Relaxed point defects in Ga2Si2O7 (C2/m)

Each is one defect in a periodic cell, named by the atoms that it adds and removes. Nearby atoms may have rearranged, and its site needn't be the most stable one. Unless it was free, the lattice is the bulk crystal's, which may come from another functional.

One O vacancy (Ga18O62Si18), relaxed in r2SCAN:
98
Lattice="8.2902 -4.037 4.338 5.1514 8.0741 4.4024 -0.2396 12.1111 13.5294" pbc="T T T"
O 0.868 1.351 0.992
Si 4.071 0.012 2.546
O 3.738 1.352 3.422
O 0.809 2.752 3.515
Ga 4.883 2.488 4.532
Ga 5.018 5.523 4.506
O 6.28 -1.273 5.281
O 6.085 1.347 5.3
O 3.14 2.658 5.427
O 3.216 5.323 5.418
O 6.034 6.759 5.392
O 8.562 0.104 5.494
O 5.347 3.989 5.72
Si 6.003 0.04 6.228
Si 2.955 4.005 6.343
O 7.734 4.156 6.345
Si 5.688 8.084 6.274
Si 9.36 0.032 6.928
Si 6.312 3.997 7.044
Si 3.489 8.064 7.062
O 6.968 0.048 7.551
O 9.936 4.066 7.612
O 6.656 8.057 7.641
O 9.176 1.379 7.845
O 12.087 2.641 7.815
O 3.753 3.933 7.778
O 8.979 6.742 7.849
O 3.158 6.723 7.941
O 3.143 9.389 7.944
O 6.23 2.69 7.972
O 6.036 5.31 7.991
Ga 7.433 1.549 8.74
Ga 10.258 5.555 8.83
Ga 7.209 6.556 8.844
Ga 7.096 9.56 8.823
Ga 4.159 10.625 8.83
Ga 10.371 2.551 8.851
Ga 4.221 5.531 8.884
O 8.578 2.685 9.849
O 8.488 5.369 9.825
O 5.334 6.727 9.887
O 5.38 9.47 9.859
O 10.811 4.054 10.033
O 7.531 8.045 10.062
O 4.325 12.167 10.053
O 1.09 8.076 10.353
Si 8.244 4.025 10.726
Si 5.019 8.106 10.692
O 3.463 8.246 10.965
O 6.695 3.981 11.102
O 6.587 12.156 11.197
O 9.733 7.955 11.329
Si 5.036 12.149 11.545
Si 8.167 8.039 11.568
O 2.696 12.109 12.11
O 8.983 4.046 12.208
O 5.675 8.068 12.189
O 7.833 6.686 12.431
O 7.834 9.4 12.413
O 4.81 10.785 12.42
O 4.785 13.493 12.449
O 1.783 9.414 12.625
Ga 3.032 10.595 13.347
Ga 6.066 6.563 13.421
Ga 6.01 9.585 13.38
Ga 2.984 13.616 13.357
Ga 9.043 5.553 13.455
Ga 8.944 10.582 13.471
Ga 5.953 14.643 13.509
O 10.293 6.734 14.176
O 10.12 9.413 14.26
O 7.165 10.813 14.326
O 7.17 13.474 14.291
O 4.243 9.462 14.37
O 4.152 14.766 14.417
O 6.401 8.08 14.612
O 3.093 12.102 14.593
O 9.481 12.135 14.583
Si 10.023 8.05 15.106
Si 6.901 12.167 15.219
Si 3.901 16.11 15.321
O 5.381 12.168 15.699
O 2.35 16.103 15.669
O 8.613 7.902 15.837
Si 10.327 12.055 15.985
Si 7.057 8.042 16.109
Si 7.204 16.172 16.097
O 7.746 12.087 16.621
O 4.612 16.093 16.813
O 6.742 9.421 16.914
O 10.057 10.749 16.913
O 10.063 13.409 16.877
O 7.107 14.809 16.944
Ga 8.284 13.64 17.733
Ga 7.855 10.618 17.918
O 12.417 13.438 18.783
O 9.393 14.822 18.79
Si 9.06 16.183 19.635
